Relaxed crystal structures

LiClO4 (F-43m), relaxed in PBE:
{"group": "F-43m", "cell": {"a": 7.863}, "sites": [["Li", "4a", 0, 0, 0], ["Cl", "4c", 0.25, 0.25, 0.25], ["O", "16e", 0.1433, 0.1433, 0.1433]]}

CsClO4 (F-43m), relaxed in PBE:
{"group": "F-43m", "cell": {"a": 8.122}, "sites": [["Cs", "4a", 0, 0, 0], ["Cl", "4b", 0.5, 0.5, 0.5], ["O", "16e", 0.6044, 0.6044, 0.6044]]}

CsClO3 (P213), relaxed in PBE:
{"group": "P2_13", "cell": {"a": 7.935}, "sites": [["Cs", "4a", 0.0431, 0.0431, 0.0431], ["Cl", "4a", 0.4556, 0.4556, 0.4556], ["O", "12b", 0.352, 0.56, 0.5767]]}

LiClO4 (P-43m), relaxed in PBE:
{"group": "P-43m", "cell": {"a": 4.162}, "sites": [["Li", "1a", 0, 0, 0], ["Cl", "1b", 0.5, 0.5, 0.5], ["O", "4e", 0.2978, 0.2978, 0.2978]]}

AlOCl (Pmmn), relaxed in PBE:
{"group": "Pmmn", "origin": 2, "cell": {"a": 3.663, "b": 3.171, "c": 8.898}, "sites": [["Al", "2b", 0.25, 0.75, 0.0934], ["O", "2a", 0.25, 0.25, 0.9565], ["Cl", "2a", 0.25, 0.25, 0.2831]]}

AlOCl (F-43m), relaxed in PBE:
{"group": "F-43m", "cell": {"a": 9.16}, "sites": [["Al", "16e", 0.1033, 0.1033, 0.1033], ["O", "16e", 0.9001, 0.9001, 0.9001], ["Cl", "16e", 0.3723, 0.3723, 0.3723]]}

NaClO4 (F-43m), relaxed in PBE:
{"group": "F-43m", "cell": {"a": 7.443}, "sites": [["Na", "4a", 0, 0, 0], ["Cl", "4b", 0.5, 0.5, 0.5], ["O", "16e", 0.6138, 0.6138, 0.6138]]}

LiClO4 (F-43m), relaxed in PBE:
{"group": "F-43m", "cell": {"a": 7.363}, "sites": [["Li", "4a", 0, 0, 0], ["Cl", "4b", 0.5, 0.5, 0.5], ["O", "16e", 0.615, 0.615, 0.615]]}
